Relaxed surfaces of Sc2Ti2O7 (C2/m)

Miller indices refer to the conventional cell with roughly a = 6.4 Å, b = 8.9 Å, c = 5.2 Å, beta = 100.3°. A slab's termination, or an adsorbate's site, needn't be the most stable one. Unless it was free, the lattice is the bulk crystal's, which may come from another functional.

A (021) slab (42 O, 12 Sc and 12 Ti atoms), relaxed in r2SCAN+rVV10 with the first 22 atoms held:
66
Lattice="6.3577 0 0 2.2542 6.7344 0 0 0 33.9486" pbc="T T F"
O 7.34 4.96 14.123
O 3.364 1.025 14.533
Sc 5.433 5.641 14.891
Ti 1.251 1.513 14.958
O 4.161 4.063 15.151
O 5.895 1.911 15.306
O 3.526 6.494 15.461
Ti 4.182 2.31 15.654
Sc 2.254 4.916 15.722
O 2.069 2.798 16.08
O 6.705 5.596 16.49
O 4.161 2.048 17.459
O 2.44 4.847 17.869
Sc 2.254 2.729 18.227
Ti 6.684 5.335 18.295
O 0.982 1.151 18.487
O 4.971 5.734 18.642
O 6.705 3.582 18.798
Ti 3.257 6.132 18.99
Sc 5.433 2.004 19.058
O 7.502 6.62 19.416
O 3.526 2.685 19.826
O 4.882 4.093 7.565
O 0.757 0.14 7.875
O 3.586 0.913 8.125
Sc 3.233 4.714 8.304
O 1.802 3.139 8.368
Ti 5.322 0.487 8.544
Ti 1.944 1.379 8.787
Sc 6.163 3.968 9.006
O 7.493 5.578 9.149
O 5.961 1.876 9.533
O 4.368 4.735 9.938
O 2.011 1.216 10.609
O 6.488 3.909 11.259
Sc 6.346 1.832 11.595
Ti 4.422 4.398 11.723
O 5.077 0.23 11.798
O 2.702 4.763 12.066
O 4.464 2.64 12.229
Ti 7.345 5.208 12.312
Sc 3.171 1.085 12.35
O 5.232 5.73 12.767
O 1.292 1.713 13.127
O 3.217 5.932 20.821
O 5.634 1.915 21.182
Ti 3.521 2.437 21.637
Sc 7.695 6.56 21.598
O 6.402 5.005 21.72
O 1.806 2.882 21.883
O 3.535 0.68 22.15
Ti 6.444 3.247 22.225
Sc 4.52 5.812 22.354
O 4.378 3.736 22.69
O 2.498 6.429 23.34
O 6.498 2.91 24.011
O 4.905 5.768 24.415
O 3.373 2.067 24.8
Sc 4.703 3.677 24.942
Ti 2.564 6.266 25.162
Ti 3.29 0.424 25.405
Sc 1.275 2.931 25.645
O 2.706 4.505 25.581
O 7.281 6.732 25.824
O 1.498 0.771 26.073
O 5.984 3.552 26.384
